Relaxed point defects in Ca2MgAsN (P21/m)

Each is one defect in a periodic cell, named by the atoms that it adds and removes. Nearby atoms may have rearranged, and its site needn't be the most stable one. Unless it was free, the lattice is the bulk crystal's, which may come from another functional.

One N vacancy (As10Ca20Mg10N9, charge +3), loosely relaxed in r2SCAN:
49
Lattice="-4.8246 -3.9088 -7.5942 6.9671 -7.8176 0.2837 -2.1424 -7.8176 7.3106" pbc="T T T"
N -4.123 -4.885 -6.359
Mg -2.462 -8.8 -5.185
As -0.799 -6.841 -5.172
Mg -2.473 -4.87 -5.131
As -0.805 -10.73 -4.979
Ca -4.798 -6.85 -4.99
Ca 2.177 -10.679 -4.642
Ca -0.006 -5.266 -2.836
Ca -0.059 -12.707 -2.714
Ca -0.086 -8.871 -2.678
As -4.088 -8.833 -2.647
As 2.939 -12.737 -2.289
Mg -2.441 -10.773 -2.343
Mg 4.376 -10.74 -2.328
Mg -2.478 -6.922 -2.35
As 2.917 -8.757 -2.224
N -0.696 -14.652 -1.351
N -0.735 -10.763 -1.259
N -0.731 -6.895 -1.32
Ca -5.56 -10.718 -0.518
Ca 1.436 -14.67 -0.243
Ca 1.426 -10.777 -0.174
Ca 1.44 -6.855 -0.201
Ca 1.851 -2.92 -0.025
Ca -1.403 -16.551 0.177
Ca -1.377 -12.734 0.178
Ca -1.374 -8.839 0.217
Ca -1.484 -5.172 0.301
Ca 5.461 -8.477 0.624
N 0.705 -4.84 1.191
N 0.743 -16.637 1.298
N 0.705 -12.732 1.291
N 0.701 -8.8 1.318
Mg 2.422 -12.698 2.338
Mg 2.434 -8.827 2.345
As -2.896 -6.856 2.251
Mg 2.438 -16.618 2.398
As 4.104 -10.758 2.398
Ca 0.117 -14.675 2.641
Ca 0.064 -10.757 2.74
Ca 0.137 -6.882 2.692
As -2.933 -10.757 2.813
Ca -2.151 -8.456 4.531
Ca 4.752 -12.643 4.841
As 0.73 -12.669 5.025
As 0.733 -8.809 5.066
Mg 2.404 -10.734 5.198
Mg 2.347 -14.586 5.264
N 4.079 -14.613 6.301

One As vacancy (As9Ca20Mg10N10, charge +3), relaxed in r2SCAN:
49
Lattice="-4.8246 -3.9088 -7.5942 6.9671 -7.8176 0.2837 -2.1424 -7.8176 7.3106" pbc="T T T"
N -4.143 -4.819 -6.311
Mg -2.413 -8.698 -5.22
As -0.823 -10.687 -5.06
As -0.751 -6.614 -5.053
Mg -2.609 -4.931 -5.05
Ca -4.818 -6.904 -4.916
Ca 2.096 -10.715 -4.64
Ca -0.069 -12.717 -2.749
Ca -0.06 -8.8 -2.708
As -4.041 -8.789 -2.59
Ca -0.028 -4.971 -2.571
As 2.949 -12.699 -2.364
Mg -2.419 -10.744 -2.373
As 2.949 -8.796 -2.363
Mg -2.421 -6.847 -2.328
Mg 4.455 -10.747 -1.844
N -0.644 -2.919 -1.454
N -0.674 -14.68 -1.344
N -0.719 -10.756 -1.29
N -0.679 -6.864 -1.283
Ca -5.579 -10.713 -0.508
Ca 1.448 -14.722 -0.23
Ca 1.393 -10.778 -0.197
Ca 1.485 -6.825 -0.18
Ca 1.459 -2.891 -0.231
Ca -1.341 -12.815 0.077
Ca -1.333 -8.721 0.136
Ca -1.427 -16.599 0.175
Ca -1.379 -4.943 0.243
Ca 5.532 -8.708 0.519
N 0.707 -16.656 1.29
N 0.712 -12.732 1.29
N 0.719 -8.832 1.295
N 0.72 -4.849 1.274
Mg 2.446 -12.801 2.331
As -2.852 -7.05 2.261
Mg 2.436 -8.813 2.355
As 4.052 -10.813 2.489
Mg 2.237 -16.536 2.553
Ca 0.013 -14.574 2.684
Ca 0.183 -10.761 2.724
Ca 0.143 -6.861 2.711
Ca -2.167 -8.693 4.723
Ca 4.768 -12.723 4.878
As 0.778 -12.712 4.996
As 0.805 -8.806 5.013
Mg 2.424 -10.775 5.195
Mg 2.387 -14.64 5.262
N 4.103 -14.631 6.312

One As vacancy (As9Ca20Mg10N10, charge -3), relaxed in r2SCAN:
49
Lattice="-4.8246 -3.9088 -7.5942 6.9671 -7.8176 0.2837 -2.1424 -7.8176 7.3106" pbc="T T T"
N -4.093 -4.864 -6.343
Mg -2.403 -8.769 -5.258
As -0.668 -10.698 -5.13
As -0.84 -6.69 -5.09
Ca -4.603 -6.647 -4.864
Ca 2.271 -10.722 -4.556
Ca -0.082 -4.823 -2.797
Ca -0.248 -12.596 -2.665
As -4.054 -8.774 -2.713
Ca -0.271 -8.831 -2.7
Mg -2.506 -2.952 -2.529
Mg -2.51 -6.752 -2.294
As 2.706 -8.788 -2.151
As 2.703 -12.708 -2.095
Mg -2.747 -10.703 -1.48
N -0.729 -14.683 -1.261
N -0.763 -6.801 -1.296
N -0.78 -2.939 -1.34
N -0.719 -10.713 -1.222
Ca -5.71 -10.793 -0.587
Ca 1.408 -14.736 -0.227
Ca 1.441 -10.722 -0.231
Ca 1.397 -6.801 -0.236
Ca 1.412 -2.909 -0.214
Ca -1.424 -16.638 0.195
Ca -1.369 -4.835 0.192
Ca -1.291 -8.765 0.32
Ca -1.299 -12.724 0.35
Ca 5.559 -8.799 0.447
N 0.733 -4.86 1.236
N 0.708 -16.646 1.27
N 0.794 -12.772 1.339
N 0.815 -8.737 1.306
Mg -4.299 -9.29 1.71
Mg -4.297 -12.206 1.78
Mg 2.547 -12.782 2.264
Mg 2.521 -8.739 2.335
As -2.943 -7.029 2.253
As 4.115 -10.763 2.555
Ca 0.206 -14.79 2.722
Ca 0.275 -10.787 2.722
Ca 0.129 -6.873 2.751
Ca -2.24 -8.963 4.498
Ca 4.699 -12.701 4.846
As 0.813 -8.785 4.996
As 0.804 -12.731 5.101
Mg 2.349 -14.761 5.194
Mg 2.352 -10.753 5.363
N 4.067 -14.709 6.204

One As vacancy (As9Ca20Mg10N10, charge -1, atomic moments summing to 0.5 μB), relaxed in r2SCAN:
49
Lattice="-4.8246 -3.9088 -7.5942 6.9671 -7.8176 0.2837 -2.1424 -7.8176 7.3106" pbc="T T T"
N -4.102 -4.86 -6.319
Mg -2.25 -4.499 -5.414
Mg -2.402 -8.749 -5.232
As -0.72 -10.701 -5.106
As -0.807 -6.68 -5.042
Ca -4.646 -6.701 -4.879
Ca 2.228 -10.734 -4.566
Ca -0.156 -12.645 -2.69
As -4.058 -8.759 -2.654
Ca -0.17 -8.809 -2.706
Ca -0.054 -4.852 -2.721
Mg -2.51 -2.944 -2.415
Mg -2.458 -6.765 -2.332
As 2.775 -8.785 -2.163
As 2.769 -12.716 -2.147
Mg -2.609 -10.733 -1.929
N -0.717 -14.675 -1.276
N -0.712 -10.731 -1.264
N -0.725 -6.806 -1.293
N -0.753 -2.935 -1.342
Ca -5.634 -10.773 -0.562
Ca 1.425 -14.705 -0.212
Ca 1.425 -10.745 -0.218
Ca 1.426 -6.813 -0.219
Ca 1.415 -2.908 -0.206
Ca -1.419 -16.636 0.193
Ca -1.34 -8.742 0.23
Ca -1.387 -4.85 0.213
Ca -1.335 -12.761 0.255
Ca 5.552 -8.783 0.473
N 0.709 -16.657 1.28
N 0.743 -12.756 1.327
N 0.741 -8.763 1.323
N 0.729 -4.855 1.262
Mg -4.399 -9.189 1.868
Mg 2.48 -12.776 2.327
Mg 2.47 -8.757 2.348
As -2.942 -7.019 2.253
As 4.078 -10.77 2.571
Ca 0.17 -14.771 2.72
Ca 0.199 -10.772 2.707
Ca 0.108 -6.84 2.728
Ca -2.234 -8.884 4.562
Ca 4.724 -12.71 4.863
As 0.812 -12.725 5.044
As 0.767 -8.809 5.005
Mg 2.377 -14.735 5.208
Mg 2.39 -10.754 5.277
N 4.102 -14.699 6.232

One Mg vacancy (As10Ca20Mg9N10, charge -2), loosely relaxed in r2SCAN:
49
Lattice="-4.8246 -3.9088 -7.5942 6.9671 -7.8176 0.2837 -2.1424 -7.8176 7.3106" pbc="T T T"
N -4.099 -4.847 -6.258
Mg -2.403 -8.835 -5.194
Mg -2.402 -4.837 -5.172
As -0.786 -6.844 -5.059
As -0.726 -10.757 -5.007
Ca -4.706 -6.825 -4.881
Ca 2.269 -10.744 -4.516
Ca -0.015 -12.725 -2.695
Ca -0.056 -8.753 -2.706
Ca -0.327 -4.664 -2.676
As -4.065 -8.836 -2.564
Mg -2.39 -10.768 -2.378
As 2.929 -12.704 -2.304
As 2.898 -8.785 -2.315
Mg -2.476 -6.837 -2.312
N -0.709 -14.673 -1.302
N -0.666 -10.756 -1.322
N -0.739 -6.834 -1.295
N -0.51 -2.924 -1.145
Ca -5.587 -10.802 -0.493
Ca 1.514 -10.746 -0.296
Ca 1.378 -6.808 -0.256
Ca 1.42 -14.659 -0.209
Ca 1.523 -2.925 -0.163
Ca -1.398 -16.633 0.224
Ca -1.376 -12.69 0.198
Ca -1.391 -8.798 0.188
Ca -1.392 -4.798 0.183
Ca 5.581 -8.87 0.479
N 0.708 -16.617 1.286
N 0.731 -12.705 1.282
N 0.736 -8.797 1.266
N 0.713 -4.933 1.347
As -2.826 -10.743 2.09
Mg 2.439 -8.777 2.347
As -2.913 -6.854 2.281
Mg 2.405 -16.637 2.385
Mg 2.434 -12.714 2.359
As 4.072 -10.748 2.584
Ca 0.061 -14.645 2.732
Ca 0.08 -10.74 2.665
Ca 0.04 -6.876 2.686
Ca -2.48 -9.014 4.621
Ca 4.729 -12.754 4.902
As 0.741 -12.677 4.991
As 0.76 -8.788 4.988
Mg 2.406 -10.743 5.214
Mg 2.34 -14.664 5.273
N 4.081 -14.659 6.305

One interstitial N atom (As10Ca20Mg10N11, charge +1, atomic moments summing to 1.3 μB), loosely relaxed in r2SCAN:
51
Lattice="-4.8246 -3.9088 -7.5942 6.9671 -7.8176 0.2837 -2.1424 -7.8176 7.3106" pbc="T T T"
N -4.13 -4.904 -6.335
Mg -2.38 -8.801 -5.266
Mg -2.445 -4.903 -5.198
As -0.763 -6.847 -5.068
As -0.768 -10.761 -5.028
Ca -4.767 -6.873 -4.942
Ca 2.208 -10.734 -4.621
Ca -0.059 -12.708 -2.7
Ca -0.065 -8.846 -2.702
Ca -0.079 -5.123 -2.725
As -4.099 -8.824 -2.574
Mg -2.396 -2.908 -2.575
Mg -2.461 -6.916 -2.361
As 2.953 -12.714 -2.322
Mg -2.419 -10.749 -2.345
As 2.935 -8.788 -2.256
N -0.517 -2.331 -1.562
N -0.706 -14.638 -1.304
N -0.703 -10.758 -1.286
N -0.725 -6.937 -1.307
N -0.905 -3.452 -1.032
Ca -5.539 -10.706 -0.492
Ca 1.42 -14.647 -0.207
Ca 1.433 -10.774 -0.19
Ca 1.428 -6.9 -0.204
Ca 1.52 -2.894 -0.19
Ca -1.404 -16.566 0.207
Ca -1.406 -12.705 0.204
Ca -1.395 -8.853 0.218
Ca -1.486 -5.178 0.332
Ca 5.529 -8.634 0.508
N 0.716 -16.617 1.304
N 0.7 -12.702 1.307
N 0.708 -8.811 1.317
N 0.712 -4.926 1.29
As -2.943 -6.829 2.234
Mg 2.425 -16.615 2.366
Mg 2.41 -12.671 2.363
As -2.935 -10.763 2.424
Mg 2.432 -8.83 2.369
As 4.083 -10.758 2.547
Ca 0.096 -14.661 2.684
Ca 0.045 -10.748 2.737
Ca 0.159 -6.833 2.699
Ca -2.108 -8.418 4.449
Ca 4.745 -12.642 4.884
As 0.71 -12.676 5.046
As 0.781 -8.779 5.04
Mg 2.397 -10.734 5.232
Mg 2.354 -14.597 5.283
N 4.107 -14.562 6.29

One interstitial N atom (As10Ca20Mg10N11, charge +3), loosely relaxed in r2SCAN:
51
Lattice="-4.8246 -3.9088 -7.5942 6.9671 -7.8176 0.2837 -2.1424 -7.8176 7.3106" pbc="T T T"
N -4.125 -4.904 -6.259
Mg -2.43 -4.905 -5.166
Mg -2.414 -8.794 -5.096
As -0.754 -6.864 -5.022
Ca -4.756 -6.827 -4.888
As -0.709 -10.702 -4.599
Ca 2.231 -10.779 -4.545
Ca -0.04 -8.548 -2.693
Ca -0.085 -4.853 -2.728
Ca 0.012 -12.907 -2.614
As -3.987 -8.831 -2.504
Mg -2.355 -2.899 -2.461
Mg -2.311 -10.777 -2.298
As 2.905 -8.759 -2.296
As 2.914 -12.653 -2.188
Mg -2.482 -6.803 -2.213
N -0.771 -14.821 -1.34
N -0.702 -2.891 -1.294
N -0.713 -6.82 -1.246
N -0.678 -11.212 -0.918
Ca -5.542 -10.8 -0.469
Ca 1.396 -14.818 -0.302
Ca 1.414 -6.716 -0.178
Ca 1.4 -2.933 -0.185
Ca 2.008 -10.332 -0.074
Ca -1.881 -13.128 0.072
Ca -1.413 -16.73 0.198
Ca -1.432 -4.815 0.201
N -0.184 -11.281 0.335
Ca -1.363 -8.668 0.328
Ca 5.573 -8.788 0.493
N 0.541 -12.356 0.781
N 0.705 -16.633 1.266
N 0.818 -8.585 1.342
N 0.737 -4.85 1.339
As -3.027 -6.772 2.19
Mg 2.455 -16.638 2.272
Mg 2.259 -12.63 2.334
As -2.939 -10.767 2.29
As 3.953 -10.713 2.479
Ca 0.007 -10.55 2.6
Mg 2.417 -8.641 2.594
Ca 0.033 -14.893 2.707
Ca 0.049 -6.736 2.723
As 0.72 -12.727 4.648
Ca -2.198 -8.795 4.624
Ca 4.757 -12.798 4.866
Mg 2.415 -10.869 5.031
Mg 2.412 -14.649 5.115
As 0.861 -8.817 5.132
N 4.087 -14.677 6.272

One interstitial N atom (As10Ca20Mg10N11, charge -3), loosely relaxed in r2SCAN:
51
Lattice="-4.8246 -3.9088 -7.5942 6.9671 -7.8176 0.2837 -2.1424 -7.8176 7.3106" pbc="T T T"
N -4.041 -4.766 -6.319
Mg -2.39 -8.835 -5.306
As -0.825 -6.776 -5.231
As -0.664 -10.746 -5.137
Ca -4.483 -6.6 -4.899
Ca 2.351 -10.727 -4.591
As -4.128 -8.766 -2.846
Ca -0.187 -12.623 -2.715
Ca -0.235 -8.894 -2.739
Ca -0.121 -5.164 -2.732
Mg -2.351 -2.937 -2.304
As 2.798 -8.836 -2.217
As 2.846 -12.688 -2.118
Mg -2.589 -6.889 -2.15
Mg -2.737 -10.736 -1.71
N -0.731 -14.66 -1.309
N -0.683 -10.763 -1.337
N -0.782 -6.967 -1.306
N -0.814 -2.891 -0.988
Ca -5.618 -10.671 -0.676
Ca 1.352 -14.625 -0.254
Ca 1.426 -10.727 -0.218
Ca 1.359 -6.947 -0.238
Ca 1.378 -3.002 -0.245
N -3.483 -10.654 0.146
Ca -1.407 -16.622 0.189
Ca -1.372 -12.598 0.294
Ca -1.415 -9.007 0.31
Ca -1.407 -4.819 0.271
Ca 5.583 -8.773 0.551
N 0.754 -16.641 1.247
N 0.755 -4.975 1.18
N 0.744 -12.717 1.299
N 0.751 -8.82 1.282
Mg -4.18 -12.24 1.369
Mg -4.212 -9.197 1.444
As -2.962 -6.945 2.182
Mg 2.499 -12.721 2.254
Mg 2.427 -8.775 2.402
As 4.089 -10.747 2.584
Ca 0.063 -6.849 2.647
Ca 0.258 -14.827 2.68
Ca 0.137 -10.818 2.789
As -2.683 -10.788 2.968
Ca -2.204 -8.705 4.667
Ca 4.681 -12.661 4.81
As 0.777 -8.818 4.865
As 0.731 -12.732 5.066
Mg 2.301 -14.706 5.232
Mg 2.341 -10.746 5.32
N 4.027 -14.606 6.204

One interstitial N atom (As10Ca20Mg10N11, charge +2, atomic moments summing to 0.6 μB), loosely relaxed in r2SCAN:
51
Lattice="-4.8246 -3.9088 -7.5942 6.9671 -7.8176 0.2837 -2.1424 -7.8176 7.3106" pbc="T T T"
N -4.129 -4.909 -6.277
Mg -2.413 -8.794 -5.106
Mg -2.449 -4.919 -5.146
As -0.749 -6.868 -5.013
Ca -4.771 -6.834 -4.891
Ca 2.231 -10.767 -4.57
As -0.722 -10.712 -4.648
Ca -0.034 -8.606 -2.671
Ca -0.085 -4.874 -2.718
Ca 0.031 -12.849 -2.601
As -3.997 -8.837 -2.5
Mg -2.36 -2.898 -2.459
As 2.955 -12.679 -2.261
Mg -2.309 -10.792 -2.271
As 2.907 -8.756 -2.289
Mg -2.464 -6.83 -2.232
N -0.752 -14.787 -1.343
N -0.701 -6.839 -1.257
N -0.702 -2.898 -1.294
N -0.594 -11.12 -0.978
Ca -5.55 -10.797 -0.472
Ca 1.397 -14.758 -0.286
Ca 1.88 -10.457 -0.151
Ca 1.417 -6.745 -0.163
Ca 1.411 -2.924 -0.196
Ca -1.798 -13.046 0.124
Ca -1.416 -16.694 0.185
Ca -1.425 -4.831 0.2
Ca -1.347 -8.743 0.328
N -0.241 -11.28 0.402
Ca 5.558 -8.798 0.485
N 0.597 -12.401 0.828
N 0.693 -16.61 1.277
N 0.79 -8.582 1.349
N 0.732 -4.847 1.337
As -3.03 -6.77 2.193
Mg 2.448 -16.627 2.271
Mg 2.257 -12.617 2.301
As -2.979 -10.763 2.329
As 3.971 -10.714 2.488
Mg 2.417 -8.666 2.55
Ca -0.004 -10.592 2.598
Ca 0.035 -14.85 2.714
Ca 0.052 -6.751 2.729
Ca -2.202 -8.794 4.624
As 0.729 -12.718 4.709
Ca 4.753 -12.767 4.865
Mg 2.411 -14.64 5.124
Mg 2.414 -10.835 5.06
As 0.835 -8.806 5.11
N 4.09 -14.664 6.271

One interstitial N atom (As10Ca20Mg10N11, charge -2, atomic moments summing to 0.6 μB), loosely relaxed in r2SCAN:
51
Lattice="-4.8246 -3.9088 -7.5942 6.9671 -7.8176 0.2837 -2.1424 -7.8176 7.3106" pbc="T T T"
N -4.091 -4.836 -6.347
Mg -2.367 -8.817 -5.316
As -0.663 -10.739 -5.162
As -0.803 -6.783 -5.179
Ca -4.542 -6.675 -4.885
Ca 2.294 -10.748 -4.614
Ca -0.223 -12.609 -2.703
Ca -0.262 -8.884 -2.727
As -4.091 -8.788 -2.721
Ca -0.116 -5.055 -2.732
Mg -2.418 -2.942 -2.37
As 2.813 -12.678 -2.173
As 2.797 -8.835 -2.231
Mg -2.561 -6.843 -2.189
Mg -2.728 -10.741 -1.592
N -0.736 -14.656 -1.299
N -0.698 -10.744 -1.288
N -0.762 -6.897 -1.307
N -0.776 -2.934 -1.195
Ca -5.652 -10.711 -0.629
Ca 1.358 -14.617 -0.27
Ca 1.375 -2.997 -0.268
Ca 1.428 -10.733 -0.222
Ca 1.376 -6.911 -0.243
Ca -1.411 -16.621 0.188
Ca -1.396 -4.853 0.236
Ca -1.356 -12.638 0.326
Ca -1.363 -8.914 0.328
N -3.488 -10.72 0.355
Ca 5.561 -8.805 0.496
N 0.733 -16.643 1.241
N 0.739 -4.922 1.226
N 0.762 -12.728 1.302
N 0.772 -8.792 1.3
Mg -4.266 -12.385 1.435
Mg -4.277 -9.11 1.487
As -2.938 -6.938 2.179
Mg 2.514 -12.739 2.256
Mg 2.474 -8.761 2.368
As 4.096 -10.754 2.559
Ca 0.221 -14.808 2.686
As -2.626 -10.775 2.72
Ca 0.109 -6.833 2.693
Ca 0.21 -10.791 2.777
Ca -2.22 -8.746 4.61
Ca 4.695 -12.671 4.825
As 0.778 -8.795 4.936
As 0.752 -12.732 5.052
Mg 2.314 -14.716 5.222
Mg 2.336 -10.743 5.341
N 4.052 -14.639 6.188

One interstitial As atom (As11Ca20Mg10N10, charge +1), loosely relaxed in r2SCAN:
51
Lattice="-4.8246 -3.9088 -7.5942 6.9671 -7.8176 0.2837 -2.1424 -7.8176 7.3106" pbc="T T T"
N -4.06 -4.856 -6.346
Mg -2.202 -4.849 -5.559
Mg -2.396 -8.775 -5.224
As -0.698 -6.85 -5.067
Ca -4.666 -6.769 -4.949
As -0.758 -10.75 -4.761
Ca 2.307 -10.758 -4.567
Ca -0.112 -12.92 -2.76
As -4.077 -8.741 -2.752
Ca -0.138 -8.597 -2.745
Ca -0.055 -4.924 -2.667
Mg -2.477 -10.756 -2.489
Mg -2.521 -6.753 -2.34
As 2.762 -12.67 -2.196
As 2.767 -8.814 -2.196
Mg 4.427 -10.741 -1.945
N -0.714 -14.762 -1.359
N -0.749 -6.775 -1.342
N -0.756 -2.915 -1.299
N -1.206 -10.755 -0.818
Ca -5.648 -10.761 -0.613
Ca 1.458 -14.72 -0.271
Ca 1.413 -2.952 -0.292
Ca 1.289 -10.737 -0.19
Ca 1.451 -6.801 -0.227
Ca -1.394 -16.688 0.206
Ca -1.308 -13.065 0.24
As -2.912 -10.776 0.199
Ca -1.336 -8.457 0.243
Ca -1.388 -4.824 0.221
Ca 5.558 -8.781 0.527
N 0.753 -8.754 1.233
N 0.764 -4.866 1.219
N 0.761 -16.672 1.259
N 0.749 -12.758 1.262
Mg -4.353 -8.879 1.765
Mg 2.468 -12.706 2.282
As -2.906 -6.855 2.274
Mg 2.409 -8.808 2.381
As 4.098 -10.754 2.507
Ca 0.219 -14.761 2.707
As -2.836 -10.76 2.706
Ca 0.072 -10.79 2.652
Ca 0.099 -6.808 2.673
Ca -2.223 -8.751 4.643
Ca 4.709 -12.743 4.828
As 0.752 -8.852 4.854
As 0.749 -12.734 4.982
Mg 2.325 -14.71 5.233
Mg 2.342 -10.81 5.229
N 4.025 -14.678 6.289

One interstitial As atom (As11Ca20Mg10N10, charge +3), loosely relaxed in r2SCAN:
51
Lattice="-4.8246 -3.9088 -7.5942 6.9671 -7.8176 0.2837 -2.1424 -7.8176 7.3106" pbc="T T T"
N -4.119 -4.87 -6.324
Mg -2.413 -4.865 -5.276
Mg -2.376 -8.736 -5.246
As -0.743 -6.784 -4.988
As -0.766 -10.73 -4.879
Ca -4.74 -6.814 -4.93
Ca 2.174 -10.748 -4.577
Mg -2.355 -10.758 -2.762
Ca -0.11 -12.937 -2.742
Ca -0.103 -8.572 -2.71
Ca -0.058 -4.852 -2.671
As -4.009 -8.776 -2.626
As 2.815 -12.689 -2.291
As 2.833 -8.824 -2.285
Mg -2.462 -6.746 -2.325
Mg 4.405 -10.755 -1.861
N -0.695 -14.757 -1.334
N -0.706 -6.754 -1.297
N -0.727 -2.923 -1.344
N -1.18 -10.775 -0.982
Ca -5.708 -10.766 -0.523
Ca 1.474 -14.764 -0.224
As -2.879 -10.79 -0.21
Ca 1.314 -10.763 -0.192
Ca 1.477 -6.78 -0.211
Ca 1.422 -2.905 -0.24
Ca -1.424 -16.683 0.202
Ca -1.38 -4.833 0.238
Ca -1.304 -13.102 0.283
Ca -1.332 -8.437 0.301
Ca 5.537 -8.781 0.507
N 0.753 -8.786 1.242
N 0.702 -16.651 1.286
N 0.756 -12.752 1.265
N 0.736 -4.859 1.301
As -2.726 -10.742 2.228
Mg 2.482 -12.742 2.284
Mg 2.455 -8.82 2.306
As -2.913 -6.905 2.327
Mg 2.398 -16.654 2.351
As 4.092 -10.778 2.516
Ca 0.141 -14.68 2.735
Ca 0.164 -10.803 2.696
Ca 0.101 -6.807 2.698
Ca -2.223 -8.792 4.637
Ca 4.732 -12.766 4.865
As 0.803 -8.819 4.91
As 0.734 -12.722 5.04
Mg 2.347 -14.69 5.222
Mg 2.369 -10.828 5.244
N 4.039 -14.695 6.291

One interstitial As atom (As11Ca20Mg10N10, charge -1), loosely relaxed in r2SCAN:
51
Lattice="-4.8246 -3.9088 -7.5942 6.9671 -7.8176 0.2837 -2.1424 -7.8176 7.3106" pbc="T T T"
N -4.187 -4.871 -6.254
Mg -2.336 -4.814 -5.415
As -0.808 -10.754 -5.182
Mg -2.439 -8.781 -5.232
As -0.781 -6.811 -5.02
Ca -4.749 -6.788 -4.881
Ca 2.221 -10.74 -4.539
Ca -0.123 -12.658 -2.796
Ca -0.142 -8.849 -2.777
As -4.091 -8.783 -2.672
Ca -0.057 -4.987 -2.569
Mg -2.471 -6.807 -2.38
As 2.791 -12.718 -2.18
As 2.784 -8.776 -2.168
Mg -2.534 -10.76 -2.099
Mg 4.422 -10.748 -1.914
N -0.599 -10.762 -1.524
N -0.743 -14.721 -1.334
N -0.757 -6.828 -1.295
N -0.794 -2.92 -1.168
Ca -5.7 -10.708 -0.506
Ca 1.392 -14.667 -0.248
Ca 1.351 -10.762 -0.248
Ca 1.423 -6.863 -0.18
Ca 1.365 -2.934 -0.206
Ca -1.351 -12.918 0.143
Ca -1.47 -16.624 0.208
Ca -1.355 -8.614 0.152
Ca -1.458 -4.867 0.262
Ca 5.477 -8.788 0.563
As -3.119 -10.766 0.662
N 0.65 -16.619 1.336
N 0.671 -12.754 1.295
N 0.664 -8.787 1.296
N 0.686 -4.86 1.269
Mg -4.467 -8.865 1.895
As -2.93 -6.863 2.291
Mg 2.367 -12.708 2.371
Mg 2.353 -8.822 2.391
Ca -0.095 -10.765 2.625
As 4.02 -10.765 2.571
Ca 0.088 -14.724 2.726
Ca 0.074 -6.833 2.71
As -3.023 -10.743 3.082
Ca -2.239 -8.679 4.742
Ca 4.701 -12.71 4.867
As 0.732 -8.825 4.929
As 0.731 -12.695 4.995
Mg 2.382 -10.764 5.158
Mg 2.3 -14.668 5.257
N 4.021 -14.608 6.288

One interstitial As atom (As11Ca20Mg10N10, charge -3), relaxed in r2SCAN:
51
Lattice="-4.8246 -3.9088 -7.5942 6.9671 -7.8176 0.2837 -2.1424 -7.8176 7.3106" pbc="T T T"
N -4.075 -4.956 -6.366
Mg -2.291 -4.906 -5.448
Mg -2.42 -8.788 -5.162
As -0.731 -6.881 -5.017
As -0.675 -10.674 -4.888
Ca -4.741 -6.819 -4.91
Ca 2.304 -10.842 -4.796
As 3.463 -8.815 -3.393
Ca -0.09 -12.704 -2.777
Ca -0.222 -4.781 -2.816
As -4.05 -8.79 -2.66
Ca 0.366 -8.804 -2.549
Mg -2.32 -10.687 -2.434
Mg -2.341 -6.899 -2.438
As 2.912 -12.713 -2.313
Mg 4.243 -10.578 -1.736
N -0.656 -6.782 -1.355
N -0.782 -2.944 -1.372
N -0.771 -14.647 -1.347
N -0.638 -10.766 -1.322
Ca -5.617 -10.829 -0.753
Ca 1.392 -14.706 -0.415
As 2.917 -8.776 -0.406
Ca 1.351 -2.886 -0.314
Ca 1.313 -6.554 -0.15
Ca 1.336 -10.998 -0.138
Ca -1.421 -16.619 0.108
Ca -1.44 -12.726 0.123
Ca -1.313 -8.796 0.205
Ca -1.429 -4.866 0.185
Ca 5.557 -8.807 0.513
N 0.782 -16.681 0.716
N 0.725 -12.771 1.26
N 0.714 -4.776 1.3
Mg -4.435 -8.839 1.482
N 0.465 -8.791 1.65
As -2.804 -6.826 1.948
As -2.779 -10.809 1.974
Mg 2.465 -8.761 2.077
Mg 2.454 -12.779 2.299
Ca 0.08 -14.618 2.524
As 4.039 -10.802 2.698
Ca 0.062 -10.718 2.789
Ca 0.017 -6.901 2.808
Ca -2.587 -8.82 4.343
Ca 4.631 -12.812 4.856
As 0.688 -12.734 5.008
Mg 2.378 -10.753 5.148
As 0.784 -8.776 5.16
Mg 2.084 -14.85 5.539
N 4.021 -14.729 6.156

One interstitial As atom (As11Ca20Mg10N10, charge -2, atomic moments summing to 0.5 μB), loosely relaxed in r2SCAN:
51
Lattice="-4.8246 -3.9088 -7.5942 6.9671 -7.8176 0.2837 -2.1424 -7.8176 7.3106" pbc="T T T"
N -4.081 -4.945 -6.351
Mg -2.306 -4.899 -5.41
Mg -2.413 -8.782 -5.179
As -0.735 -6.868 -5.025
As -0.708 -10.694 -4.934
Ca -4.746 -6.831 -4.915
Ca 2.275 -10.841 -4.795
As 3.317 -8.814 -3.274
Ca -0.115 -12.716 -2.778
Ca -0.193 -4.798 -2.801
As -4.061 -8.797 -2.648
Ca 0.275 -8.802 -2.589
Mg -2.36 -10.709 -2.433
Mg -2.369 -6.887 -2.442
As 2.887 -12.715 -2.334
Mg 4.302 -10.662 -1.8
N -0.683 -6.797 -1.356
N -0.768 -2.94 -1.371
N -0.765 -14.672 -1.344
N -0.664 -10.77 -1.347
Ca -5.588 -10.8 -0.699
As 2.937 -8.783 -0.583
Ca 1.396 -14.705 -0.38
Ca 1.359 -2.893 -0.297
Ca 1.319 -10.996 -0.168
Ca 1.303 -6.573 -0.169
Ca -1.405 -16.615 0.135
Ca -1.444 -12.716 0.124
Ca -1.325 -8.797 0.193
Ca -1.418 -4.886 0.194
Ca 5.569 -8.814 0.494
N 0.786 -16.659 0.877
N 0.724 -12.774 1.249
N 0.717 -4.794 1.296
Mg -4.427 -8.825 1.624
N 0.533 -8.786 1.563
As -2.789 -10.801 2.022
Mg 2.506 -8.768 2.027
As -2.798 -6.833 2.024
Mg 2.452 -12.777 2.292
Ca 0.066 -14.609 2.53
As 4.032 -10.792 2.655
Ca 0.087 -10.698 2.755
Ca 0.053 -6.907 2.781
Ca -2.505 -8.817 4.401
Ca 4.657 -12.793 4.832
As 0.695 -12.73 4.982
As 0.751 -8.785 5.135
Mg 2.368 -10.756 5.166
Mg 2.158 -14.766 5.488
N 4.055 -14.7 6.177
